Relaxed structures: P63/mmc Ti(0001) on P-31m BaSb2O6(10-11)

5 cells of Ti(0001) on 1 of BaSb2O6(10-11), with [1-100] along [1-210]; the film is strained by +4.7% and +0.6% in the plane and −2.1% along its normal. The learned potential PET-MAD placed the film on the substrate, for up to three pairs of terminations. DFT then relaxed up to 6 Å on each side of the interface, with the rest of the substrate held and the rest of the film rigid, and the same atoms of each slab alone.

The interface (Ba6O36Sb12Ti25), relaxed in r2SCAN+rVV10:
79
Lattice="5.3134 0 0 -2.6567 7.3711 0 0 0 44.8" pbc="T T F"
O 0.386 1.651 6.77
O 1.589 4.401 6.807
Sb 0.043 3.341 7.482
O -0.993 5.062 7.514
Ba 2.535 0.346 7.802
O 3.631 2.744 8.317
Sb 2.652 4.484 8.468
O 2.048 6.346 8.922
O 1.058 3.458 9.153
O 1.651 0.095 10.317
O 3.307 4.647 10.355
Sb 2.656 6.458 10.838
O 4.298 0.771 11.174
Ba -0.042 3.263 11.519
O 1.021 5.729 11.74
Sb 2.657 0.045 12.055
O 2.042 1.878 12.554
O -1.636 6.394 12.572
O -1.021 2.982 13.935
O 3.271 0.127 13.953
Sb 2.657 1.96 14.452
O 1.636 3.647 14.767
Ba 2.657 6.124 15.051
O 1.021 1.231 15.335
Sb 0 2.917 15.65
O -0.615 4.751 16.149
O 3.678 1.896 16.166
O 0.615 3 17.548
O 1.636 5.854 17.53
Sb 0 4.833 18.046
O -1.021 6.519 18.362
Ba 2.657 1.626 18.645
O 3.678 4.104 18.929
Sb 2.657 5.79 19.245
O 4.699 0.252 19.743
O 1.021 4.768 19.761
O 1.636 1.356 21.125
O -2.042 5.872 21.142
Sb 0 0.334 21.641
O 4.303 2.038 21.933
Ba -0.127 4.561 22.372
O 1.048 7.001 22.574
Sb 2.666 1.342 22.824
O 1.05 0.255 23.346
O 1.929 3.137 23.263
O 3.274 1.474 24.686
O 3.531 4.412 25.229
O 0.865 4.982 25.164
Sb 2.033 3.13 25.271
Ba 2.33 7.115 25.501
Sb -0.434 4.95 26.64
O 4.882 1.058 28.024
O 2.236 5.532 28.038
O 2.206 2.535 28.082
Ti 1.238 1.152 29.043
Ti 3.907 2.477 28.98
Ti 1.418 4.041 29.031
Ti -1.397 5.52 29.119
Ti 1.394 6.963 29.055
Ti 3.034 1.087 31.288
Ti 0.343 2.57 31.289
Ti 3.013 4.008 31.307
Ti 0.39 5.507 31.323
Ti -2.303 6.978 31.318
Ti 1.337 1.084 33.568
Ti 3.994 2.559 33.568
Ti 1.337 4.033 33.568
Ti -1.319 5.507 33.568
Ti 1.338 6.981 33.568
Ti 2.989 1.082 35.877
Ti 0.332 2.557 35.877
Ti 2.989 4.031 35.877
Ti 0.332 5.505 35.877
Ti -2.325 6.979 35.877
Ti 1.295 1.08 38.008
Ti 3.951 2.554 38.008
Ti 1.295 4.029 38.008
Ti -1.362 5.503 38.008
Ti 1.295 6.977 38.008

The strained slab of P63/mmc Ti(0001) alone (Ti25), relaxed in r2SCAN+rVV10:
25
Lattice="5.3134 0 0 -2.6567 7.3711 0 0 0 22.4" pbc="T T F"
Ti 1.288 1.198 6.765
Ti 3.94 2.67 6.761
Ti 1.288 4.141 6.761
Ti -1.374 5.622 6.761
Ti 1.288 7.098 6.761
Ti 3.007 1.202 8.894
Ti 0.343 2.679 8.893
Ti 3.002 4.15 8.89
Ti 0.346 5.624 8.889
Ti -2.311 7.098 8.894
Ti 1.362 1.2 11.2
Ti 4.019 2.674 11.2
Ti 1.362 4.148 11.2
Ti -1.294 5.622 11.2
Ti 1.362 7.097 11.2
Ti 3.013 1.198 13.508
Ti 0.357 2.672 13.508
Ti 3.013 4.146 13.508
Ti 0.357 5.62 13.508
Ti -2.3 7.095 13.508
Ti 1.319 1.196 15.639
Ti 3.976 2.67 15.639
Ti 1.319 4.144 15.639
Ti -1.337 5.618 15.639
Ti 1.319 7.093 15.639
